Relaxed structures from a DFT study of In on Ga's site next to a vacancy of N in GaN (P63mc)

They can include metastable forms and reference structures, such as a clean host or a free molecule. Learned potentials proposed many of the starting structures, and made any amorphous part.

A periodic cell (Ga77InN77, net moment 1 μB), relaxed in HSE06:
155
Lattice="11.1438 -2.7574 5.1846 -1.592 -8.2721 10.3692 6.3679 -5.5148 -10.3692" pbc="T T T"
N 7.96 -6.388 -8.37
Ga 6.376 -7.337 -7.786
N 6.369 -7.354 -5.824
N 9.556 -7.353 -5.823
N 12.754 -7.352 -5.822
N 4.779 -4.605 -5.814
Ga 6.366 -9.189 -5.189
Ga 4.779 -6.441 -5.181
Ga 7.962 -6.435 -5.184
Ga 11.151 -6.44 -5.186
N 6.369 -9.196 -3.232
N 9.542 -9.202 -3.23
N 12.729 -9.198 -3.23
N 15.914 -9.19 -3.234
N 4.78 -6.445 -3.228
N 7.959 -6.437 -3.229
N 11.141 -6.445 -3.235
N 3.19 -3.706 -3.246
N 6.364 -3.674 -3.22
Ga 4.787 -10.123 -2.598
Ga 7.95 -10.124 -2.597
Ga 11.137 -10.114 -2.591
Ga 14.326 -10.112 -2.592
Ga 6.37 -7.358 -2.591
Ga 9.546 -7.361 -2.597
Ga 12.734 -7.358 -2.6
Ga 15.911 -7.36 -2.578
Ga 4.778 -4.607 -2.589
Ga 7.959 -4.596 -2.595
N 11.129 -4.611 -0.663
N 3.269 -1.866 -0.69
N 4.786 -10.1 -0.641
N 7.951 -10.105 -0.64
N 11.138 -10.113 -0.635
N 14.328 -10.114 -0.637
N 6.369 -7.35 -0.636
N 9.544 -7.36 -0.644
N 12.735 -7.361 -0.648
N 3.185 -7.35 -0.64
N 4.778 -4.6 -0.637
N 7.957 -4.595 -0.641
Ga 14.323 -11.952 0.001
Ga 11.123 -11.948 0.007
Ga 3.184 -9.183 -0.002
Ga 6.369 -9.177 0.011
Ga 9.553 -9.19 0.003
Ga 12.735 -9.197 -0.001
Ga 4.777 -6.43 0.001
Ga 7.96 -6.431 -0.001
Ga 11.141 -6.446 -0.015
Ga 14.328 -6.446 -0.009
Ga 3.183 -3.666 -0.007
Ga 6.366 -3.674 -0.004
Ga 4.826 -11.893 0.081
Ga 7.911 -11.896 0.083
N 3.189 -9.183 1.95
N 11.136 -6.463 1.933
N 1.592 -6.427 1.949
N 3.179 -3.665 1.95
N 9.543 -3.673 1.937
N 9.56 -14.703 1.956
N 11.147 -11.953 1.96
N 14.336 -11.959 1.956
N 4.763 -11.93 2.02
N 7.972 -11.933 2.022
N 6.369 -9.183 1.965
N 9.55 -9.195 1.956
N 12.737 -9.202 1.953
N 4.774 -6.427 1.955
N 7.959 -6.432 1.954
N 6.364 -3.674 1.951
Ga 9.564 -12.872 2.611
Ga 12.743 -12.871 2.593
Ga 6.367 -12.846 2.647
Ga 4.775 -10.086 2.619
Ga 7.961 -10.089 2.622
Ga 11.144 -10.113 2.595
Ga 14.331 -10.117 2.591
Ga 9.548 -7.357 2.594
Ga 12.735 -7.359 2.584
Ga 3.182 -7.344 2.588
Ga 6.365 -7.341 2.598
Ga 1.589 -4.586 2.585
Ga 4.769 -4.586 2.59
Ga 7.956 -4.592 2.588
Ga 11.121 -4.627 2.551
Ga 3.176 -1.822 2.583
Ga 6.376 -1.839 2.592
N 12.744 -12.868 4.548
N 1.612 -10.126 4.523
N 11.146 -10.11 4.548
N 3.182 -7.35 4.542
N 9.548 -7.355 4.547
N 12.734 -7.346 4.539
N 1.586 -4.598 4.543
N 4.767 -4.594 4.546
N 7.94 -4.589 4.542
N 11.061 -4.622 4.49
N 14.394 -15.609 4.563
N 6.369 -12.857 4.587
N 9.558 -12.87 4.562
N 4.781 -10.101 4.564
N 7.961 -10.101 4.567
N 6.364 -7.346 4.553
Ga 12.759 -14.707 5.183
Ga 4.77 -11.943 5.198
Ga 7.965 -11.942 5.196
Ga 11.15 -11.949 5.187
Ga 3.185 -9.186 5.182
Ga 6.37 -9.181 5.2
Ga 9.557 -9.186 5.191
Ga 12.737 -9.183 5.179
Ga 1.588 -6.437 5.174
Ga 4.769 -6.431 5.191
Ga 7.96 -6.429 5.184
Ga 11.144 -6.421 5.176
Ga 3.177 -3.676 5.182
Ga 6.357 -3.677 5.184
Ga 9.533 -3.679 5.179
N 12.737 -14.713 7.133
N 11.147 -11.952 7.139
N 7.96 -11.944 7.144
N 3.192 -9.187 7.13
N 6.371 -9.187 7.149
N 9.556 -9.187 7.142
N 1.575 -6.449 7.136
N 4.762 -6.44 7.149
N 7.955 -6.434 7.14
N 11.143 -6.422 7.133
Ga 1.616 -10.142 7.742
Ga 0.004 -7.456 7.712
Ga 9.547 -12.876 7.761
Ga 12.746 -12.873 7.762
Ga 4.779 -10.107 7.781
Ga 7.964 -10.106 7.778
Ga 11.147 -10.109 7.768
Ga 3.163 -7.357 7.79
Ga 6.362 -7.35 7.783
Ga 9.554 -7.345 7.774
N 4.799 -10.102 9.735
N 7.969 -10.107 9.73
N 11.148 -10.123 9.721
N 6.352 -7.351 9.739
N 9.55 -7.355 9.731
N 3.122 -7.336 9.753
In 0.001 -8.886 10.186
Ga 11.145 -11.984 10.308
Ga 7.957 -11.948 10.356
Ga 3.205 -9.194 10.368
Ga 6.383 -9.191 10.377
Ga 9.562 -9.197 10.359
N 11.145 -12.047 12.236
N 6.385 -9.197 12.335
N 9.574 -9.207 12.322
Ga 7.985 -10.116 12.97

A periodic cell (Ga77InN77, charge +2, net moment 1 μB), relaxed in HSE06:
155
Lattice="11.1438 -2.7574 5.1846 -1.592 -8.2721 10.3692 6.3679 -5.5148 -10.3692" pbc="T T T"
N 7.958 -6.406 -8.307
Ga 6.349 -7.354 -7.752
N 6.363 -7.353 -5.808
N 9.553 -7.351 -5.808
N 12.725 -7.356 -5.826
N 4.781 -4.6 -5.819
Ga 6.368 -9.188 -5.183
Ga 9.552 -9.188 -5.182
Ga 4.773 -6.437 -5.174
Ga 7.957 -6.431 -5.181
Ga 11.138 -6.433 -5.174
N 6.368 -9.198 -3.225
N 9.549 -9.196 -3.226
N 12.731 -9.192 -3.232
N 15.913 -9.192 -3.232
N 4.775 -6.439 -3.225
N 7.957 -6.436 -3.23
N 11.144 -6.435 -3.227
N 3.185 -3.692 -3.243
N 6.365 -3.676 -3.223
Ga 4.775 -10.096 -2.604
Ga 7.96 -10.098 -2.603
Ga 11.144 -10.11 -2.593
Ga 14.317 -10.114 -2.59
Ga 6.368 -7.35 -2.592
Ga 9.548 -7.351 -2.599
Ga 12.73 -7.358 -2.593
Ga 15.899 -7.372 -2.57
Ga 4.779 -4.603 -2.591
Ga 7.958 -4.598 -2.594
N 3.289 -1.866 -0.691
N 4.782 -10.112 -0.642
N 7.951 -10.117 -0.642
N 11.142 -10.113 -0.637
N 14.326 -10.109 -0.637
N 6.369 -7.365 -0.638
N 9.546 -7.354 -0.646
N 12.736 -7.357 -0.643
N 3.183 -7.344 -0.639
N 4.784 -4.604 -0.64
N 7.958 -4.602 -0.643
N 11.138 -4.604 -0.639
Ga 11.189 -11.941 0.006
Ga 14.332 -11.941 -0.001
Ga 6.369 -9.181 0.019
Ga 9.576 -9.165 0.005
Ga 12.739 -9.189 0.002
Ga 4.782 -6.434 0
Ga 7.957 -6.434 -0.001
Ga 11.143 -6.445 -0.011
Ga 14.328 -6.448 -0.006
Ga 3.197 -3.692 -0.002
Ga 6.373 -3.682 -0.004
Ga 9.542 -3.68 -0.016
In 1.591 -0.821 -0.044
Ga 4.556 -11.832 0.093
Ga 8.18 -11.834 0.096
N 11.14 -6.45 1.939
N 3.181 -3.664 1.949
N 6.361 -3.675 1.948
N 9.535 -3.673 1.936
N 9.554 -14.703 1.955
N 14.328 -11.951 1.957
N 4.774 -11.945 1.968
N 7.963 -11.945 1.972
N 11.142 -11.949 1.956
N 3.187 -9.191 1.951
N 6.369 -9.191 1.96
N 9.549 -9.197 1.952
N 12.733 -9.194 1.955
N 1.591 -6.428 1.96
N 4.777 -6.431 1.951
N 7.959 -6.436 1.952
Ga 9.574 -12.883 2.62
Ga 12.738 -12.867 2.595
Ga 6.368 -12.848 2.647
Ga 4.779 -10.083 2.616
Ga 7.961 -10.082 2.622
Ga 11.146 -10.108 2.599
Ga 14.325 -10.106 2.591
Ga 9.547 -7.355 2.593
Ga 12.735 -7.355 2.588
Ga 3.188 -7.345 2.583
Ga 6.367 -7.342 2.595
Ga 1.591 -4.582 2.584
Ga 4.772 -4.593 2.589
Ga 7.944 -4.599 2.585
Ga 11.098 -4.622 2.555
Ga 3.199 -1.84 2.617
Ga 6.37 -1.845 2.59
N 14.317 -15.636 4.538
N 1.602 -10.12 4.544
N 3.193 -7.354 4.538
N 6.366 -7.356 4.545
N 9.544 -7.36 4.545
N 12.735 -7.34 4.545
N 1.591 -4.585 4.543
N 4.763 -4.596 4.543
N 7.927 -4.598 4.539
N 11.037 -4.622 4.491
N 6.369 -12.851 4.573
N 9.553 -12.865 4.559
N 12.736 -12.867 4.55
N 4.78 -10.111 4.55
N 7.962 -10.109 4.558
N 11.146 -10.107 4.551
Ga 1.622 -6.417 5.135
Ga 12.69 -14.7 5.189
Ga 4.771 -11.944 5.202
Ga 7.963 -11.943 5.204
Ga 11.142 -11.94 5.194
Ga 14.302 -11.916 5.188
Ga 3.191 -9.189 5.175
Ga 6.369 -9.187 5.191
Ga 9.555 -9.191 5.194
Ga 12.732 -9.18 5.187
Ga 4.783 -6.431 5.181
Ga 7.953 -6.437 5.181
Ga 11.13 -6.447 5.182
Ga 6.347 -3.681 5.185
Ga 9.497 -3.697 5.191
N 12.738 -14.709 7.136
N 7.961 -11.948 7.149
N 11.147 -11.947 7.15
N 3.199 -9.187 7.124
N 6.372 -9.189 7.139
N 9.557 -9.189 7.15
N 1.608 -6.431 7.137
N 4.777 -6.433 7.139
N 7.96 -6.431 7.135
N 11.144 -6.421 7.134
Ga 0.002 -7.362 7.424
Ga 1.637 -10.138 7.743
Ga 9.549 -12.871 7.773
Ga 12.739 -12.871 7.773
Ga 4.789 -10.113 7.776
Ga 7.96 -10.109 7.771
Ga 11.147 -10.108 7.778
Ga 3.205 -7.364 7.762
Ga 6.374 -7.353 7.771
Ga 9.551 -7.344 7.768
N 4.805 -10.113 9.728
N 7.962 -10.112 9.727
N 3.195 -7.363 9.725
N 6.378 -7.356 9.729
N 9.554 -7.344 9.728
N 11.149 -10.114 9.763
Ga 11.145 -11.985 10.322
Ga 9.531 -9.176 10.32
Ga 3.234 -9.21 10.378
Ga 6.38 -9.192 10.369
N 11.144 -11.982 12.33
N 6.369 -9.189 12.326
N 9.539 -9.188 12.323
Ga 7.943 -10.124 12.945

A periodic cell (Ga77InN77, charge +3), relaxed in HSE06:
155
Lattice="11.1438 -2.7574 5.1846 -1.592 -8.2721 10.3692 6.3679 -5.5148 -10.3692" pbc="T T T"
N 7.96 -6.441 -8.403
Ga 6.331 -7.362 -7.743
N 9.545 -7.353 -5.813
N 12.702 -7.366 -5.831
N 6.367 -7.345 -5.815
N 4.774 -4.604 -5.794
Ga 6.378 -9.182 -5.196
Ga 9.561 -9.189 -5.18
Ga 4.77 -6.44 -5.167
Ga 7.959 -6.437 -5.166
Ga 11.131 -6.437 -5.171
N 6.383 -9.178 -3.247
N 9.554 -9.19 -3.227
N 12.734 -9.191 -3.234
N 15.914 -9.194 -3.229
N 4.775 -6.436 -3.223
N 7.964 -6.43 -3.226
N 11.148 -6.436 -3.228
N 3.18 -3.676 -3.221
N 6.37 -3.676 -3.23
Ga 7.963 -10.086 -2.613
Ga 11.147 -10.108 -2.596
Ga 14.312 -10.117 -2.59
Ga 4.779 -10.049 -2.646
Ga 12.733 -7.358 -2.59
Ga 6.374 -7.337 -2.592
Ga 9.554 -7.346 -2.596
Ga 4.782 -4.597 -2.601
Ga 7.96 -4.593 -2.593
Ga 15.889 -7.382 -2.536
N 4.804 -9.955 -0.707
N 7.955 -10.094 -0.646
N 11.142 -10.11 -0.637
N 14.325 -10.104 -0.641
N 12.738 -7.351 -0.638
N 3.176 -7.316 -0.641
N 6.386 -7.324 -0.641
N 9.553 -7.336 -0.642
N 4.792 -4.595 -0.648
N 7.961 -4.584 -0.643
N 11.139 -4.603 -0.647
N 3.192 -1.836 -0.646
Ga 11.21 -11.938 0.005
Ga 14.326 -11.933 -0.011
Ga 12.741 -9.184 0.002
Ga 6.39 -9.125 0.021
Ga 9.595 -9.135 0.005
Ga 4.787 -6.427 -0.002
Ga 7.967 -6.41 0.001
Ga 11.15 -6.435 -0.002
Ga 14.327 -6.444 0.011
Ga 3.214 -3.734 0
Ga 6.376 -3.673 -0.001
Ga 9.549 -3.683 -0.018
In 4.572 -11.832 0.058
Ga 8.313 -11.742 0.144
Ga 1.586 -1.324 0.139
N 14.315 -11.935 1.94
N 3.198 -9.2 1.946
N 4.778 -6.434 1.948
N 3.186 -3.672 1.946
N 9.548 -3.694 1.935
N 9.546 -14.703 1.962
N 7.97 -11.946 1.972
N 11.142 -11.948 1.954
N 6.371 -9.191 1.961
N 9.549 -9.198 1.952
N 12.728 -9.187 1.954
N 1.59 -6.434 1.969
N 7.96 -6.439 1.952
N 11.142 -6.437 1.955
N 6.366 -3.678 1.95
N 4.795 -11.961 2.095
Ga 6.393 -12.881 2.639
Ga 9.588 -12.887 2.634
Ga 12.741 -12.868 2.59
Ga 4.787 -10.073 2.649
Ga 7.957 -10.074 2.635
Ga 11.147 -10.107 2.601
Ga 14.321 -10.096 2.588
Ga 3.194 -7.352 2.584
Ga 9.546 -7.353 2.589
Ga 12.733 -7.355 2.591
Ga 6.368 -7.341 2.598
Ga 1.595 -4.589 2.583
Ga 4.781 -4.601 2.593
Ga 7.949 -4.606 2.587
Ga 11.123 -4.607 2.567
Ga 3.215 -1.856 2.628
Ga 6.365 -1.849 2.588
N 14.204 -15.724 4.475
N 12.748 -12.874 4.549
N 1.608 -10.124 4.541
N 3.196 -7.362 4.539
N 6.361 -7.365 4.547
N 9.536 -7.37 4.544
N 1.599 -4.579 4.535
N 4.769 -4.602 4.544
N 7.938 -4.625 4.54
N 11.123 -4.596 4.535
N 6.384 -12.875 4.561
N 9.56 -12.868 4.564
N 4.777 -10.108 4.576
N 7.958 -10.114 4.565
N 11.144 -10.111 4.554
N 12.732 -7.342 4.552
Ga 1.64 -6.405 5.119
Ga 12.658 -14.714 5.183
Ga 4.781 -11.953 5.193
Ga 7.967 -11.95 5.205
Ga 11.15 -11.943 5.199
Ga 14.298 -11.88 5.182
Ga 3.185 -9.193 5.192
Ga 6.367 -9.191 5.205
Ga 9.552 -9.205 5.201
Ga 12.725 -9.184 5.194
Ga 7.942 -6.452 5.186
Ga 11.11 -6.494 5.187
Ga 4.783 -6.435 5.182
Ga 6.355 -3.689 5.184
Ga 9.498 -3.726 5.2
N 12.747 -14.715 7.131
N 7.963 -11.948 7.147
N 3.177 -9.187 7.147
N 6.365 -9.192 7.149
N 1.611 -6.418 7.131
N 4.774 -6.433 7.139
N 7.958 -6.435 7.136
N 11.143 -6.426 7.133
N 11.154 -11.948 7.156
N 9.556 -9.193 7.158
Ga -0.003 -7.35 7.259
Ga 9.551 -12.873 7.768
Ga 12.749 -12.877 7.769
Ga 1.604 -10.119 7.761
Ga 4.777 -10.115 7.775
Ga 7.953 -10.114 7.773
Ga 11.145 -10.111 7.787
Ga 3.2 -7.358 7.76
Ga 6.369 -7.354 7.768
Ga 9.545 -7.348 7.77
N 4.761 -10.105 9.729
N 7.946 -10.111 9.731
N 3.193 -7.359 9.725
N 6.379 -7.356 9.72
N 9.554 -7.334 9.727
N 11.143 -10.107 9.794
Ga 11.147 -12.002 10.303
Ga 9.504 -9.161 10.308
Ga 3.195 -9.197 10.393
Ga 6.352 -9.19 10.357
N 11.14 -11.971 12.315
N 6.35 -9.184 12.308
N 9.521 -9.171 12.339
Ga 7.91 -10.14 12.905

A periodic cell (Ga77InN77, charge +2, net moment 1 μB), relaxed in HSE06:
155
Lattice="11.1438 -2.7574 5.1846 -1.592 -8.2721 10.3692 6.3679 -5.5148 -10.3692" pbc="T T T"
N 7.96 -6.436 -8.399
Ga 6.34 -7.359 -7.754
N 9.551 -7.352 -5.814
N 12.725 -7.357 -5.824
N 6.368 -7.345 -5.818
N 4.774 -4.6 -5.806
Ga 6.372 -9.182 -5.194
Ga 9.557 -9.189 -5.181
Ga 4.77 -6.435 -5.174
Ga 7.962 -6.438 -5.167
Ga 11.143 -6.436 -5.174
N 6.378 -9.179 -3.245
N 9.552 -9.19 -3.227
N 12.733 -9.191 -3.232
N 15.914 -9.194 -3.232
N 4.772 -6.434 -3.225
N 7.963 -6.431 -3.223
N 11.147 -6.435 -3.227
N 3.179 -3.673 -3.224
N 6.366 -3.675 -3.229
Ga 4.774 -10.056 -2.626
Ga 7.959 -10.086 -2.606
Ga 11.145 -10.107 -2.594
Ga 14.316 -10.112 -2.591
Ga 12.737 -7.354 -2.592
Ga 15.907 -7.366 -2.565
Ga 6.37 -7.338 -2.592
Ga 9.554 -7.347 -2.593
Ga 4.778 -4.595 -2.597
Ga 7.959 -4.592 -2.593
N 4.804 -10.004 -0.69
N 7.955 -10.095 -0.643
N 11.141 -10.109 -0.637
N 14.325 -10.105 -0.641
N 12.736 -7.351 -0.637
N 3.18 -7.339 -0.637
N 6.38 -7.325 -0.641
N 9.551 -7.342 -0.639
N 4.78 -4.59 -0.643
N 7.958 -4.584 -0.642
N 11.14 -4.599 -0.642
N 3.182 -1.826 -0.642
In 4.858 -11.997 -0.042
Ga 11.179 -11.937 0.006
Ga 14.321 -11.937 -0.009
Ga 3.178 -9.171 0
Ga 9.58 -9.155 0.007
Ga 12.739 -9.185 0.002
Ga 6.377 -9.136 0.011
Ga 4.778 -6.428 -0.002
Ga 7.964 -6.414 0.001
Ga 11.148 -6.435 -0.001
Ga 14.327 -6.44 0.005
Ga 3.196 -3.71 0.003
Ga 6.369 -3.672 0
Ga 9.547 -3.679 -0.014
Ga 8.17 -11.816 0.097
Ga 1.58 -1.164 0.094
N 14.315 -11.937 1.941
N 9.546 -3.689 1.938
N 9.547 -14.703 1.961
N 7.965 -11.948 1.973
N 11.141 -11.948 1.955
N 3.193 -9.197 1.951
N 6.369 -9.19 1.956
N 9.549 -9.194 1.955
N 12.73 -9.188 1.955
N 1.591 -6.433 1.964
N 4.776 -6.433 1.951
N 7.958 -6.437 1.953
N 11.142 -6.435 1.956
N 3.184 -3.672 1.951
N 6.364 -3.675 1.952
N 4.798 -11.963 2.064
Ga 6.384 -12.876 2.648
Ga 9.577 -12.88 2.623
Ga 12.738 -12.867 2.593
Ga 4.781 -10.095 2.619
Ga 7.956 -10.082 2.621
Ga 11.145 -10.108 2.6
Ga 14.321 -10.101 2.594
Ga 3.19 -7.355 2.585
Ga 9.546 -7.352 2.591
Ga 12.733 -7.354 2.593
Ga 6.366 -7.346 2.596
Ga 1.593 -4.592 2.587
Ga 4.778 -4.599 2.594
Ga 7.949 -4.604 2.588
Ga 11.122 -4.604 2.576
Ga 3.206 -1.851 2.619
Ga 6.366 -1.844 2.595
N 14.249 -15.7 4.493
N 12.745 -12.872 4.547
N 1.6 -10.117 4.545
N 3.189 -7.357 4.543
N 6.361 -7.362 4.547
N 9.542 -7.362 4.546
N 1.595 -4.585 4.541
N 4.77 -4.598 4.546
N 7.939 -4.62 4.541
N 11.126 -4.597 4.539
N 6.383 -12.874 4.574
N 9.559 -12.867 4.56
N 4.776 -10.109 4.563
N 7.958 -10.113 4.559
N 11.144 -10.111 4.552
N 12.732 -7.347 4.551
Ga 1.618 -6.416 5.136
Ga 12.715 -14.71 5.185
Ga 4.777 -11.951 5.189
Ga 7.969 -11.948 5.205
Ga 11.153 -11.947 5.194
Ga 3.185 -9.192 5.186
Ga 6.364 -9.192 5.196
Ga 9.552 -9.2 5.194
Ga 12.732 -9.192 5.19
Ga 11.124 -6.473 5.189
Ga 4.779 -6.434 5.182
Ga 7.945 -6.448 5.186
Ga 6.359 -3.681 5.184
Ga 9.505 -3.71 5.192
N 12.744 -14.712 7.136
N 7.963 -11.947 7.149
N 3.177 -9.187 7.144
N 6.364 -9.191 7.145
N 1.601 -6.421 7.138
N 4.77 -6.432 7.14
N 7.955 -6.434 7.138
N 11.142 -6.428 7.137
N 11.151 -11.949 7.15
N 9.553 -9.191 7.15
Ga -0.008 -7.347 7.423
Ga 9.553 -12.871 7.772
Ga 12.746 -12.874 7.771
Ga 1.601 -10.116 7.766
Ga 4.775 -10.113 7.775
Ga 7.954 -10.11 7.774
Ga 11.144 -10.111 7.779
Ga 3.195 -7.357 7.766
Ga 6.366 -7.353 7.77
Ga 9.545 -7.349 7.771
N 4.761 -10.104 9.729
N 7.948 -10.108 9.731
N 3.176 -7.355 9.728
N 6.366 -7.353 9.724
N 9.55 -7.339 9.728
N 11.14 -10.107 9.765
Ga 11.145 -11.979 10.321
Ga 9.52 -9.17 10.323
Ga 3.189 -9.194 10.388
Ga 6.354 -9.188 10.36
N 11.138 -11.961 12.323
N 6.352 -9.185 12.31
N 9.523 -9.173 12.331
Ga 7.914 -10.134 12.927

A periodic cell (Ga77InN77, charge +1), relaxed in HSE06:
155
Lattice="11.1438 -2.7574 5.1846 -1.592 -8.2721 10.3692 6.3679 -5.5148 -10.3692" pbc="T T T"
N 7.959 -6.402 -8.333
Ga 6.366 -7.347 -7.771
N 6.365 -7.354 -5.815
N 9.555 -7.353 -5.815
N 12.735 -7.354 -5.824
N 4.781 -4.598 -5.824
Ga 6.368 -9.188 -5.186
Ga 4.775 -6.437 -5.18
Ga 7.959 -6.435 -5.183
Ga 11.142 -6.434 -5.181
N 6.368 -9.197 -3.228
N 9.548 -9.198 -3.228
N 12.732 -9.194 -3.232
N 15.915 -9.192 -3.234
N 4.776 -6.439 -3.228
N 7.959 -6.437 -3.229
N 11.144 -6.436 -3.229
N 3.185 -3.69 -3.243
N 6.365 -3.677 -3.223
Ga 4.777 -10.103 -2.598
Ga 7.959 -10.104 -2.598
Ga 11.144 -10.112 -2.593
Ga 14.323 -10.113 -2.592
Ga 6.368 -7.352 -2.593
Ga 9.55 -7.355 -2.597
Ga 12.734 -7.358 -2.595
Ga 15.911 -7.365 -2.585
Ga 4.776 -4.602 -2.588
Ga 7.959 -4.599 -2.594
N 3.262 -1.852 -0.68
N 4.786 -10.126 -0.639
N 7.949 -10.129 -0.64
N 11.142 -10.114 -0.637
N 14.327 -10.111 -0.637
N 3.186 -7.355 -0.638
N 6.368 -7.363 -0.638
N 9.546 -7.363 -0.643
N 12.736 -7.358 -0.644
N 4.777 -4.6 -0.637
N 7.959 -4.603 -0.642
N 11.142 -4.604 -0.637
In 1.592 -0.643 -0.101
Ga 4.692 -11.909 0.041
Ga 8.044 -11.911 0.043
Ga 11.163 -11.945 0.005
Ga 14.329 -11.946 -0.001
Ga 6.369 -9.187 0.011
Ga 9.562 -9.188 0.004
Ga 12.737 -9.193 0.001
Ga 4.778 -6.433 0
Ga 7.959 -6.438 -0.001
Ga 11.142 -6.446 -0.009
Ga 14.328 -6.444 -0.007
Ga 3.185 -3.668 -0.003
Ga 6.369 -3.682 -0.004
Ga 9.546 -3.681 -0.012
N 11.141 -6.448 1.941
N 6.363 -3.676 1.95
N 9.539 -3.676 1.939
N 9.555 -14.705 1.953
N 11.143 -11.951 1.956
N 14.33 -11.953 1.957
N 4.781 -11.948 1.961
N 7.957 -11.948 1.963
N 3.187 -9.192 1.953
N 6.369 -9.192 1.957
N 9.55 -9.197 1.953
N 12.735 -9.195 1.954
N 1.593 -6.43 1.956
N 4.776 -6.433 1.953
N 7.96 -6.437 1.952
N 3.181 -3.667 1.951
Ga 6.369 -12.855 2.65
Ga 9.563 -12.877 2.604
Ga 12.737 -12.869 2.594
Ga 4.778 -10.097 2.602
Ga 7.961 -10.097 2.607
Ga 11.146 -10.11 2.596
Ga 14.327 -10.11 2.592
Ga 9.55 -7.356 2.594
Ga 12.736 -7.355 2.59
Ga 3.186 -7.348 2.587
Ga 6.367 -7.347 2.594
Ga 1.591 -4.587 2.586
Ga 4.77 -4.592 2.588
Ga 7.948 -4.599 2.587
Ga 11.11 -4.619 2.57
Ga 3.185 -1.833 2.599
Ga 6.369 -1.843 2.591
N 14.328 -15.632 4.543
N 12.738 -12.869 4.548
N 1.598 -10.116 4.545
N 4.78 -10.112 4.547
N 11.147 -10.109 4.549
N 3.188 -7.353 4.543
N 6.367 -7.356 4.546
N 9.552 -7.354 4.547
N 12.736 -7.344 4.544
N 1.59 -4.593 4.546
N 4.767 -4.597 4.544
N 7.933 -4.599 4.54
N 11.066 -4.608 4.503
N 6.37 -12.854 4.581
N 9.553 -12.866 4.551
N 7.964 -10.11 4.552
Ga 12.718 -14.703 5.187
Ga 4.771 -11.945 5.2
Ga 7.967 -11.943 5.202
Ga 11.144 -11.944 5.188
Ga 14.318 -11.939 5.188
Ga 3.19 -9.191 5.176
Ga 6.371 -9.19 5.187
Ga 9.557 -9.187 5.188
Ga 12.737 -9.183 5.184
Ga 1.604 -6.429 5.157
Ga 4.78 -6.433 5.181
Ga 7.958 -6.437 5.181
Ga 11.145 -6.423 5.181
Ga 3.183 -3.675 5.184
Ga 6.353 -3.68 5.184
Ga 9.514 -3.695 5.184
N 12.738 -14.709 7.137
N 7.963 -11.948 7.15
N 11.146 -11.949 7.143
N 3.197 -9.19 7.125
N 6.373 -9.191 7.138
N 9.557 -9.189 7.144
N 1.597 -6.438 7.145
N 4.776 -6.435 7.139
N 7.96 -6.434 7.137
N 11.145 -6.424 7.136
Ga 0.002 -7.363 7.606
Ga 9.553 -12.871 7.776
Ga 12.738 -12.87 7.774
Ga 1.627 -10.134 7.756
Ga 4.787 -10.113 7.776
Ga 7.964 -10.108 7.775
Ga 11.147 -10.109 7.774
Ga 3.199 -7.364 7.77
Ga 6.372 -7.354 7.774
Ga 9.555 -7.346 7.771
N 4.803 -10.113 9.729
N 7.967 -10.111 9.731
N 11.148 -10.115 9.744
N 3.185 -7.36 9.729
N 6.371 -7.355 9.731
N 9.553 -7.352 9.732
Ga 11.145 -11.968 10.344
Ga 9.548 -9.187 10.344
Ga 3.22 -9.209 10.37
Ga 6.38 -9.192 10.37
N 11.144 -11.971 12.329
N 6.371 -9.191 12.326
N 9.55 -9.195 12.331
Ga 7.949 -10.123 12.954
